Relaxed crystal structures

Mg2Sc2Te5 (P4/mmm), relaxed in r2SCAN+rVV10:
{"group": "P4/mmm", "cell": {"a": 3.967, "c": 16.159}, "sites": [["Mg", "2g", 0, 0, 0.2226], ["Sc", "1c", 0.5, 0.5, 0], ["Sc", "1d", 0.5, 0.5, 0.5], ["Te", "1a", 0, 0, 0], ["Te", "2g", 0, 0, 0.3977], ["Te", "2h", 0.5, 0.5, 0.1828]]}

Mg2Sc2Te5 (C2/m), relaxed in r2SCAN+rVV10:
{"group": "C2/m", "cell": {"a": 14.022, "b": 4.147, "c": 10.235, "beta": 120.49}, "sites": [["Sc", "4i", 0.207, 0, 0.809], ["Mg", "4i", 0.3972, 0, 0.5982], ["Te", "4i", 0.2009, 0, 0.3002], ["Te", "4i", 0.3972, 0, 0.1068], ["Te", "2c", 0, 0, 0.5]]}

Mg2Sc2Te5 (C2/c), relaxed in r2SCAN+rVV10:
{"group": "C2/c", "cell": {"a": 20.79, "b": 7.237, "c": 7.949, "beta": 122.19}, "sites": [["Sc", "8f", 0.1559, 0.7518, 0.0161], ["Mg", "8f", 0.0495, 0.2649, -0.0012], ["Te", "4e", 0, 0.0853, 0.25], ["Te", "8f", 0.1044, 0.5834, 0.259], ["Te", "8f", 0.197, 0.0846, 0.2561]]}

Mg2Sc2Te5 (P-3m1), relaxed in r2SCAN+rVV10:
{"group": "P-3m1", "cell": {"a": 4.281, "c": 18.048}, "sites": [["Te", "1a", 0, 0, 0], ["Sc", "2d", "1/3", "2/3", 0.0992], ["Te", "2d", "2/3", "1/3", 0.182], ["Mg", "2d", "2/3", "1/3", 0.3466], ["Te", "2d", "1/3", "2/3", 0.405]]}

Mg2Sc2Te5 (P-3m1), relaxed in r2SCAN+rVV10:
{"group": "P-3m1", "cell": {"a": 4.353, "c": 17.915}, "sites": [["Te", "1a", 0, 0, 0], ["Mg", "2d", "1/3", "2/3", 0.0946], ["Te", "2d", "2/3", "1/3", 0.1798], ["Sc", "2d", "2/3", "1/3", 0.3299], ["Te", "2d", "1/3", "2/3", 0.4004]]}

Mg2Sc2Te5 (C2/m), relaxed in r2SCAN+rVV10:
{"group": "C2/m", "cell": {"a": 7.219, "b": 12.573, "c": 17.046, "beta": 98.27}, "sites": [["Sc", "4g", 0, 0.3337, 0], ["Sc", "8j", 0.8018, 0.335, 0.4017], ["Mg", "4i", 0.4008, 0, 0.2017], ["Mg", "8j", 0.3999, 0.3288, 0.2001], ["Te", "4i", 0.6917, 0, 0.1028], ["Te", "8j", 0.7014, 0.3308, 0.0982], ["Te", "4i", 0.1067, 0, 0.2996], ["Te", "8j", 0.0989, 0.3288, 0.3025], ["Te", "2d", 0.5, 0, 0.5], ["Te", "4h", 0.5, 0.3291, 0.5]]}

Mg2Sc2Te5 (C2/m), relaxed in r2SCAN+rVV10:
{"group": "C2/m", "cell": {"a": 13.177, "b": 5.89, "c": 9.429, "beta": 135.8}, "sites": [["Sc", "4i", 0.2074, 0, 0.8058], ["Mg", "4i", 0.4035, 0, 0.6113], ["Te", "4i", 0.899, 0, 0.5908], ["Te", "4i", 0.3008, 0, 0.1972], ["Te", "2b", 0, 0.5, 0]]}

Mg2Sc2Te5 (P-1), relaxed in r2SCAN+rVV10:
{"group": "P-1", "cell": {"a": 7.2, "b": 10.945, "c": 7.264, "alpha": 108.93, "beta": 80.39, "gamma": 108.77}, "sites": [["Mg", "1a", 0, 0, 0], ["Mg", "2i", 0.2021, 0.4022, 0.0035], ["Mg", "1h", 0.5, 0.5, 0.5], ["Sc", "2i", 0.3053, 0.0966, 0.4959], ["Sc", "2i", 0.8974, 0.2979, 0.4961], ["Te", "2i", 0.6506, 0.0503, 0.2547], ["Te", "2i", 0.2441, 0.2463, 0.2487], ["Te", "2i", 0.8581, 0.4532, 0.2505], ["Te", "2i", 0.4546, 0.6497, 0.2562], ["Te", "2i", 0.0451, 0.8497, 0.2546]]}

Mg2Sc2Te5 (C2/m), relaxed in r2SCAN+rVV10:
{"group": "C2/m", "cell": {"a": 14.64, "b": 8.454, "c": 34.854, "beta": 98.08}, "sites": [["Sc", "2a", 0, 0, 0], ["Mg", "4i", 0.3415, 0, 0.0245], ["Te", "4i", 0.6851, 0, 0.0553], ["Te", "4i", 0.1747, 0, 0.0522], ["Te", "8j", 0.4388, 0.2641, 0.0522], ["Sc", "4i", 0.8677, 0, 0.1015], ["Sc", "8j", 0.617, 0.2506, 0.1015], ["Te", "4i", 0.0495, 0, 0.1483], ["Te", "4i", 0.5603, 0, 0.1508], ["Te", "8j", 0.2955, 0.2649, 0.1507], ["Mg", "4i", 0.3923, 0, 0.1766], ["Sc", "4i", 0.7347, 0, 0.2033], ["Mg", "4i", 0.076, 0, 0.2288], ["Te", "4i", 0.419, 0, 0.257], ["Te", "4i", 0.9081, 0, 0.2557], ["Te", "8j", 0.174, 0.2654, 0.2555], ["Sc", "4i", 0.5974, 0, 0.3043], ["Sc", "8j", 0.3537, 0.2427, 0.3046], ["Te", "4i", 0.7841, 0, 0.3506], ["Te", "4i", 0.2872, 0, 0.3541], ["Te", "8j", 0.5344, 0.2478, 0.3529], ["Mg", "4i", 0.4713, 0, 0.4058], ["Mg", "4i", 0.9649, 0, 0.4022], ["Mg", "8j", 0.7199, 0.2415, 0.4042], ["Te", "4i", 0.1491, 0, 0.4499], ["Te", "4i", 0.6525, 0, 0.4512], ["Te", "8j", 0.4015, 0.2532, 0.451], ["Mg", "4f", 0.25, 0.25, 0.5], ["Sc", "2c", 0, 0, 0.5]]}

Mg2Sc2Te5 (P-1), relaxed in r2SCAN+rVV10:
{"group": "P-1", "cell": {"a": 7.21, "b": 7.197, "c": 33.933, "alpha": 89.95, "beta": 90.14, "gamma": 120.07}, "sites": [["Mg", "1a", 0, 0, 0], ["Sc", "2i", 0.3363, 0.6727, 0], ["Te", "2i", 0.6615, 0.0001, 0.0511], ["Te", "2i", 0.0011, 0.6647, 0.049], ["Te", "2i", 0.3366, 0.3356, 0.0491], ["Sc", "2i", 0.3284, 0.0003, 0.0935], ["Te", "2i", -0.0026, -0.0005, 0.1485], ["Te", "2i", 0.3284, 0.6682, 0.1483], ["Te", "2i", 0.6597, 0.3309, 0.1487], ["Sc", "2i", 0.6612, -0.0014, 0.1964], ["Sc", "2i", -0.0023, 0.6669, 0.1963], ["Sc", "2i", 0.3293, 0.3335, 0.1963], ["Te", "2i", 0.3329, -0.0009, 0.2481], ["Te", "2i", 0.6604, 0.6641, 0.2479], ["Te", "2i", -0.0026, 0.336, 0.2478], ["Sc", "2i", 0.3308, 0.6664, 0.3014], ["Mg", "2i", 0.6641, 0.3331, 0.3017], ["Te", "2i", 0.6608, -0.0034, 0.3484], ["Te", "2i", 0.0015, 0.6656, 0.3484], ["Te", "2i", 0.3324, 0.3372, 0.3484], ["Mg", "2i", -0.0014, -0.0002, 0.3958], ["Mg", "2i", 0.3321, 0.6665, 0.4007], ["Mg", "2i", 0.6655, 0.3332, 0.3998], ["Te", "2i", 0.3299, 0.0008, 0.4494], ["Te", "2i", 0.6696, 0.6693, 0.4494], ["Te", "2i", -0.0016, 0.3296, 0.4494], ["Mg", "1b", 0, 0, 0.5], ["Mg", "2i", 0.3333, 0.6667, 0.5001]]}

Mg2Sc2Te5 (Cm), relaxed in r2SCAN+rVV10:
{"group": "Cm", "cell": {"a": 14.63, "b": 8.465, "c": 34.841, "beta": 98.09}, "sites": [["Sc", "2a", 0, 0, 0], ["Mg", "2a", 0.3415, 0, 0.0244], ["Te", "2a", 0.6846, 0, 0.0549], ["Te", "2a", 0.1744, 0, 0.0518], ["Te", "4b", 0.4385, 0.2645, 0.0516], ["Sc", "2a", 0.8671, 0, 0.1013], ["Sc", "4b", 0.617, 0.2502, 0.1014], ["Te", "2a", 0.0494, 0, 0.1478], ["Te", "2a", 0.5591, 0, 0.1503], ["Te", "4b", 0.2955, 0.2646, 0.1503], ["Mg", "2a", 0.3919, 0, 0.1777], ["Sc", "2a", 0.7338, 0, 0.2029], ["Mg", "2a", 0.0787, 0, 0.2283], ["Te", "2a", 0.4179, 0, 0.2575], ["Te", "2a", 0.9093, 0, 0.2545], ["Te", "4b", 0.1748, 0.2656, 0.2551], ["Sc", "2a", 0.5992, 0, 0.3047], ["Sc", "4b", 0.3548, 0.2509, 0.3043], ["Te", "2a", 0.7831, 0, 0.3526], ["Te", "2a", 0.2857, 0, 0.3514], ["Te", "4b", 0.5334, 0.247, 0.3522], ["Sc", "2a", 0.4678, 0, 0.4001], ["Mg", "4b", 0.7141, 0.2527, 0.4015], ["Te", "2a", 0.1501, 0, 0.449], ["Te", "2a", 0.6487, 0, 0.4508], ["Te", "4b", 0.3981, 0.2444, 0.4499], ["Mg", "4b", 0.2506, 0.233, 0.498], ["Mg", "2a", 0.997, 0, 0.4901], ["Mg", "2a", 0.4923, 0, 0.5003], ["Te", "2a", 0.8479, 0, 0.5461], ["Te", "2a", 0.3496, 0, 0.5526], ["Te", "4b", 0.5986, 0.2509, 0.5479], ["Mg", "2a", 0.5353, 0, 0.6], ["Mg", "2a", 0.0268, 0, 0.5926], ["Mg", "4b", 0.2814, 0.2613, 0.5953], ["Te", "2a", 0.2143, 0, 0.6466], ["Te", "2a", 0.7166, 0, 0.6479], ["Te", "4b", 0.4659, 0.2516, 0.6472], ["Sc", "2a", 0.4006, 0, 0.6946], ["Sc", "4b", 0.6463, 0.2485, 0.6955], ["Te", "2a", 0.5804, 0, 0.7417], ["Te", "2a", 0.0917, 0, 0.7447], ["Te", "4b", 0.8259, 0.2671, 0.744], ["Mg", "2a", 0.9223, 0, 0.7709], ["Sc", "2a", 0.266, 0, 0.7972], ["Mg", "2a", 0.6075, 0, 0.8223], ["Te", "2a", 0.9501, 0, 0.8512], ["Te", "2a", 0.4403, 0, 0.849], ["Te", "4b", 0.7043, 0.2644, 0.8488], ["Sc", "2a", 0.1322, 0, 0.8982], ["Sc", "4b", 0.383, 0.2509, 0.8983], ["Te", "2a", 0.3149, 0, 0.9443], ["Te", "2a", 0.825, 0, 0.9473], ["Te", "4b", 0.5612, 0.2644, 0.9473], ["Mg", "2a", 0.6582, 0, 0.9752]]}

Mg2Sc2Te5 (R3m), relaxed in r2SCAN+rVV10:
{"group": "R3m", "cell": {"a": 8.485, "c": 104.234}, "sites": [["Sc", "3a", 0, 0, 0], ["Mg", "3a", 0, 0, 0.3414], ["Te", "3a", 0, 0, 0.6848], ["Te", "9b", 0.1572, -0.1572, 0.0171], ["Sc", "9b", 0.8332, -0.8332, 0.0334], ["Te", "3a", 0, 0, 0.0487], ["Te", "9b", 0.5098, -0.5098, 0.0497], ["Mg", "3a", 0, 0, 0.3919], ["Sc", "3a", 0, 0, 0.7338], ["Mg", "3a", 0, 0, 0.0752], ["Te", "3a", 0, 0, 0.4183], ["Te", "9b", 0.824, -0.824, 0.0842], ["Sc", "9b", 0.4985, -0.4985, 0.1005], ["Te", "3a", 0, 0, 0.7819], ["Te", "9b", 0.177, -0.177, 0.1169], ["Mg", "3a", 0, 0, 0.1263], ["Sc", "3a", 0, 0, 0.4677], ["Mg", "3a", 0, 0, 0.8079], ["Te", "3a", 0, 0, 0.1523], ["Te", "9b", 0.4934, -0.4934, 0.1518], ["Mg", "3a", 0, 0, 0.503], ["Mg", "9b", 0.8396, -0.8396, 0.1662], ["Te", "3a", 0, 0, 0.8497], ["Te", "9b", 0.1658, -0.1658, 0.1849], ["Mg", "3a", 0, 0, 0.535], ["Mg", "9b", 0.8273, -0.8273, 0.1993], ["Te", "3a", 0, 0, 0.2167], ["Te", "9b", 0.5012, -0.5012, 0.2171], ["Sc", "9b", 0.1683, -0.1683, 0.2327], ["Te", "3a", 0, 0, 0.5814], ["Te", "9b", 0.8444, -0.8444, 0.249], ["Mg", "3a", 0, 0, 0.9243], ["Sc", "3a", 0, 0, 0.2664], ["Mg", "3a", 0, 0, 0.608], ["Te", "3a", 0, 0, 0.9509], ["Te", "9b", 0.1573, -0.1573, 0.2835], ["Sc", "9b", 0.8328, -0.8328, 0.2997], ["Te", "3a", 0, 0, 0.3149], ["Te", "9b", 0.5096, -0.5096, 0.316], ["Mg", "3a", 0, 0, 0.6583]]}

Mg2Sc2Te5 (Cm), relaxed in r2SCAN+rVV10:
{"group": "Cm", "cell": {"a": 14.626, "b": 8.467, "c": 35.843, "beta": 105.85}, "sites": [["Sc", "2a", 0, 0, 0], ["Mg", "2a", 0.3497, 0, 0.0245], ["Te", "2a", 0.703, 0, 0.055], ["Te", "2a", 0.1919, 0, 0.0519], ["Te", "4b", 0.4558, 0.2646, 0.0517], ["Sc", "2a", 0.901, 0, 0.1014], ["Sc", "4b", 0.6509, 0.2502, 0.1015], ["Te", "2a", 0.0988, 0, 0.1479], ["Te", "2a", 0.6092, 0, 0.1504], ["Te", "4b", 0.3458, 0.2646, 0.1504], ["Mg", "2a", 0.4513, 0, 0.178], ["Sc", "2a", 0.8014, 0, 0.203], ["Mg", "2a", 0.1551, 0, 0.2284], ["Te", "2a", 0.5032, 0, 0.2578], ["Te", "2a", 0.9944, 0, 0.2547], ["Te", "4b", 0.2598, 0.2657, 0.2552], ["Sc", "2a", 0.7005, 0, 0.3048], ["Sc", "4b", 0.4561, 0.2521, 0.3045], ["Te", "2a", 0.8999, 0, 0.3527], ["Te", "2a", 0.4018, 0, 0.3515], ["Te", "4b", 0.6507, 0.246, 0.3525], ["Sc", "2a", 0.5989, 0, 0.4002], ["Mg", "4b", 0.8488, 0.2554, 0.4023], ["Te", "2a", 0.3001, 0, 0.4502], ["Te", "2a", 0.7987, 0, 0.4503], ["Te", "4b", 0.5485, 0.2483, 0.4497], ["Mg", "4b", 0.2459, 0.2421, 0.4968], ["Mg", "2a", 1.0019, 0, 0.4983], ["Mg", "2a", 0.4945, 0, 0.494], ["Te", "2a", 0.6985, 0, 0.5476], ["Te", "2a", 0.1989, 0, 0.5494], ["Te", "4b", 0.4482, 0.2517, 0.5489], ["Mg", "2a", 0.4008, 0, 0.5996], ["Mg", "2a", 0.8927, 0, 0.5941], ["Mg", "4b", 0.1466, 0.2573, 0.5944], ["Te", "2a", 0.0976, 0, 0.6466], ["Te", "2a", 0.599, 0, 0.6475], ["Te", "4b", 0.3476, 0.2497, 0.6472], ["Sc", "2a", 0.2992, 0, 0.6951], ["Sc", "4b", 0.545, 0.2468, 0.6951], ["Te", "2a", 0.4948, 0, 0.7418], ["Te", "2a", 0.0064, 0, 0.7441], ["Te", "4b", 0.7405, 0.2665, 0.7441], ["Mg", "2a", 0.8466, 0, 0.7708], ["Sc", "2a", 0.1979, 0, 0.797], ["Mg", "2a", 0.5483, 0, 0.8224], ["Te", "2a", 0.9004, 0, 0.8512], ["Te", "2a", 0.3897, 0, 0.8489], ["Te", "4b", 0.6537, 0.2646, 0.8488], ["Sc", "2a", 0.0982, 0, 0.8982], ["Sc", "4b", 0.349, 0.2508, 0.8982], ["Te", "2a", 0.2964, 0, 0.9443], ["Te", "2a", 0.8074, 0, 0.9472], ["Te", "4b", 0.5437, 0.2643, 0.9474], ["Mg", "2a", 0.65, 0, 0.9753]]}

Mg2Sc2Te5 (Cm), relaxed in r2SCAN+rVV10:
{"group": "Cm", "cell": {"a": 14.543, "b": 8.446, "c": 17.121, "beta": 90.38}, "sites": [["Sc", "2a", 0, 0, 0], ["Mg", "2a", 0.3363, 0, 0.0505], ["Te", "2a", 0.6661, 0, 0.1082], ["Te", "2a", 0.1589, 0, 0.1046], ["Te", "4b", 0.4235, 0.2653, 0.1049], ["Sc", "2a", 0.8318, 0, 0.2049], ["Sc", "4b", 0.5882, 0.249, 0.2039], ["Te", "2a", 0.0016, 0, 0.3013], ["Te", "2a", 0.5034, 0, 0.2995], ["Te", "4b", 0.2508, 0.254, 0.3013], ["Sc", "2a", 0.6694, 0, 0.3991], ["Mg", "4b", 0.9176, 0.2482, 0.3997], ["Te", "2a", 0.3341, 0, 0.4887], ["Te", "2a", 0.8344, 0, 0.5016], ["Te", "4b", 0.5833, 0.2443, 0.5004], ["Mg", "2a", 0.662, 0, 0.6044], ["Mg", "2a", 0.174, 0, 0.5785], ["Mg", "4b", 0.9168, 0.2778, 0.5927], ["Te", "2a", -0.0012, 0, 0.6936], ["Te", "2a", 0.5023, 0, 0.7044], ["Te", "4b", 0.2512, 0.2458, 0.6936], ["Sc", "2a", 0.1684, 0, 0.7915], ["Sc", "4b", 0.4143, 0.2502, 0.7954], ["Te", "2a", 0.3329, 0, 0.8881], ["Te", "2a", 0.8418, 0, 0.8938], ["Te", "4b", 0.5789, 0.2686, 0.8926], ["Mg", "2a", 0.6637, 0, 0.9467]]}

Mg2Sc2Te5 (Cm), relaxed in r2SCAN+rVV10:
{"group": "Cm", "cell": {"a": 14.54, "b": 8.445, "c": 17.799, "beta": 105.94}, "sites": [["Sc", "2a", 0, 0, 0], ["Mg", "2a", 0.3541, 0, 0.0516], ["Te", "2a", 0.7016, 0, 0.1089], ["Te", "2a", 0.1936, 0, 0.1044], ["Te", "4b", 0.4583, 0.2658, 0.1052], ["Sc", "2a", 0.8993, 0, 0.2053], ["Sc", "4b", 0.6556, 0.2508, 0.2044], ["Te", "2a", 0.1002, 0, 0.3017], ["Te", "2a", 0.6007, 0, 0.2995], ["Te", "4b", 0.3505, 0.2535, 0.3016], ["Sc", "2a", 0.7988, 0, 0.3982], ["Mg", "4b", 0.0496, 0.2524, 0.4017], ["Te", "2a", 0.4988, 0, 0.4965], ["Te", "2a", -0.0012, 0, 0.4994], ["Te", "4b", 0.7493, 0.2487, 0.4983], ["Mg", "2a", 0.2053, 0, 0.6024], ["Mg", "2a", 0.6928, 0, 0.5856], ["Mg", "4b", 0.4474, 0.2389, 0.5915], ["Te", "2a", 0.8996, 0, 0.6958], ["Te", "2a", 0.4025, 0, 0.699], ["Te", "4b", 0.6491, 0.2513, 0.6965], ["Sc", "2a", 0.1014, 0, 0.794], ["Sc", "4b", 0.3465, 0.2479, 0.7941], ["Te", "2a", 0.2979, 0, 0.8888], ["Te", "2a", 0.8076, 0, 0.8929], ["Te", "4b", 0.5429, 0.2671, 0.893], ["Mg", "2a", 0.6478, 0, 0.9472]]}

Mg2Sc2Te5 (P-1), relaxed in r2SCAN:
{"group": "P-1", "cell": {"a": 7.248, "b": 11.002, "c": 7.31, "alpha": 108.93, "beta": 80.34, "gamma": 108.74}, "sites": [["Mg", "1a", 0, 0, 0], ["Mg", "2i", 0.2023, 0.4025, 0.0035], ["Mg", "1h", 0.5, 0.5, 0.5], ["Sc", "2i", 0.3052, 0.0965, 0.4944], ["Sc", "2i", 0.897, 0.2979, 0.4966], ["Te", "2i", 0.6518, 0.0506, 0.258], ["Te", "2i", 0.2415, 0.246, 0.2491], ["Te", "2i", 0.8604, 0.4543, 0.2514], ["Te", "2i", 0.4558, 0.6489, 0.2586], ["Te", "2i", 0.0434, 0.8499, 0.2561]]}

Mg2Sc2Te5 (Cm), relaxed in r2SCAN:
{"group": "Cm", "cell": {"a": 14.62, "b": 8.491, "c": 17.198, "beta": 90.41}, "sites": [["Sc", "2a", 0, 0, 0], ["Mg", "2a", 0.336, 0, 0.0507], ["Te", "2a", 0.6656, 0, 0.1082], ["Te", "2a", 0.1585, 0, 0.1049], ["Te", "4b", 0.4236, 0.2655, 0.1047], ["Sc", "2a", 0.8314, 0, 0.2043], ["Sc", "4b", 0.5881, 0.2488, 0.2038], ["Te", "2a", 0.0006, 0, 0.3006], ["Te", "2a", 0.5044, 0, 0.3], ["Te", "4b", 0.2504, 0.2565, 0.3013], ["Sc", "2a", 0.6694, 0, 0.3997], ["Mg", "4b", 0.9175, 0.2479, 0.3999], ["Te", "2a", 0.3349, 0, 0.4888], ["Te", "2a", 0.8344, 0, 0.5015], ["Te", "4b", 0.583, 0.2435, 0.5013], ["Mg", "2a", 0.6618, 0, 0.6056], ["Mg", "2a", 0.1743, 0, 0.5772], ["Mg", "4b", 0.9167, 0.2781, 0.5929], ["Te", "2a", -0.0015, 0, 0.6945], ["Te", "2a", 0.5013, 0, 0.7044], ["Te", "4b", 0.2514, 0.2446, 0.6933], ["Sc", "2a", 0.1683, 0, 0.7915], ["Sc", "4b", 0.4141, 0.2501, 0.7957], ["Te", "2a", 0.3327, 0, 0.888], ["Te", "2a", 0.8419, 0, 0.8939], ["Te", "4b", 0.5787, 0.269, 0.8926], ["Mg", "2a", 0.6636, 0, 0.9464]]}

Mg2Sc2Te5 (C2/m), relaxed in r2SCAN+rVV10:
{"group": "C2/m", "cell": {"a": 15.356, "b": 4.137, "c": 31.956, "beta": 92.14}, "sites": [["Mg", "2a", 0, 0, 0], ["Mg", "2c", 0, 0, 0.5], ["Mg", "4i", 0.199, 0, 0.0501], ["Mg", "4i", 0.199, 0, 0.3008], ["Mg", "4i", 0.3917, 0, 0.1028], ["Sc", "4i", 0.0033, 0, 0.7534], ["Sc", "4i", 0.2026, 0, 0.5545], ["Sc", "4i", 0.3994, 0, 0.844], ["Sc", "4i", 0.4017, 0, 0.3553], ["Te", "4i", 0.0302, 0, 0.5901], ["Te", "4i", 0.032, 0, 0.0947], ["Te", "4i", 0.1636, 0, 0.7055], ["Te", "4i", 0.1685, 0, 0.2102], ["Te", "4i", 0.2293, 0, 0.391], ["Te", "4i", 0.2402, 0, 0.8914], ["Te", "4i", 0.3626, 0, 0.5063], ["Te", "4i", 0.3689, 0, 0.0099], ["Te", "4i", 0.4291, 0, 0.1923], ["Te", "4i", 0.4379, 0, 0.6926]]}

Mg2Sc2Te5 (C2/m), relaxed in r2SCAN:
{"group": "C2/m", "cell": {"a": 15.453, "b": 4.159, "c": 32.128, "beta": 92.16}, "sites": [["Mg", "2a", 0, 0, 0], ["Mg", "2c", 0, 0, 0.5], ["Mg", "4i", 0.1989, 0, 0.0499], ["Mg", "4i", 0.1991, 0, 0.3007], ["Mg", "4i", 0.3915, 0, 0.1028], ["Sc", "4i", 0.0037, 0, 0.7536], ["Sc", "4i", 0.203, 0, 0.5545], ["Sc", "4i", 0.3991, 0, 0.8443], ["Sc", "4i", 0.4021, 0, 0.3553], ["Te", "4i", 0.0315, 0, 0.5901], ["Te", "4i", 0.0322, 0, 0.0947], ["Te", "4i", 0.1632, 0, 0.7053], ["Te", "4i", 0.1671, 0, 0.2101], ["Te", "4i", 0.2307, 0, 0.3908], ["Te", "4i", 0.2404, 0, 0.8919], ["Te", "4i", 0.3622, 0, 0.506], ["Te", "4i", 0.3692, 0, 0.01], ["Te", "4i", 0.4304, 0, 0.192], ["Te", "4i", 0.4382, 0, 0.6931]]}
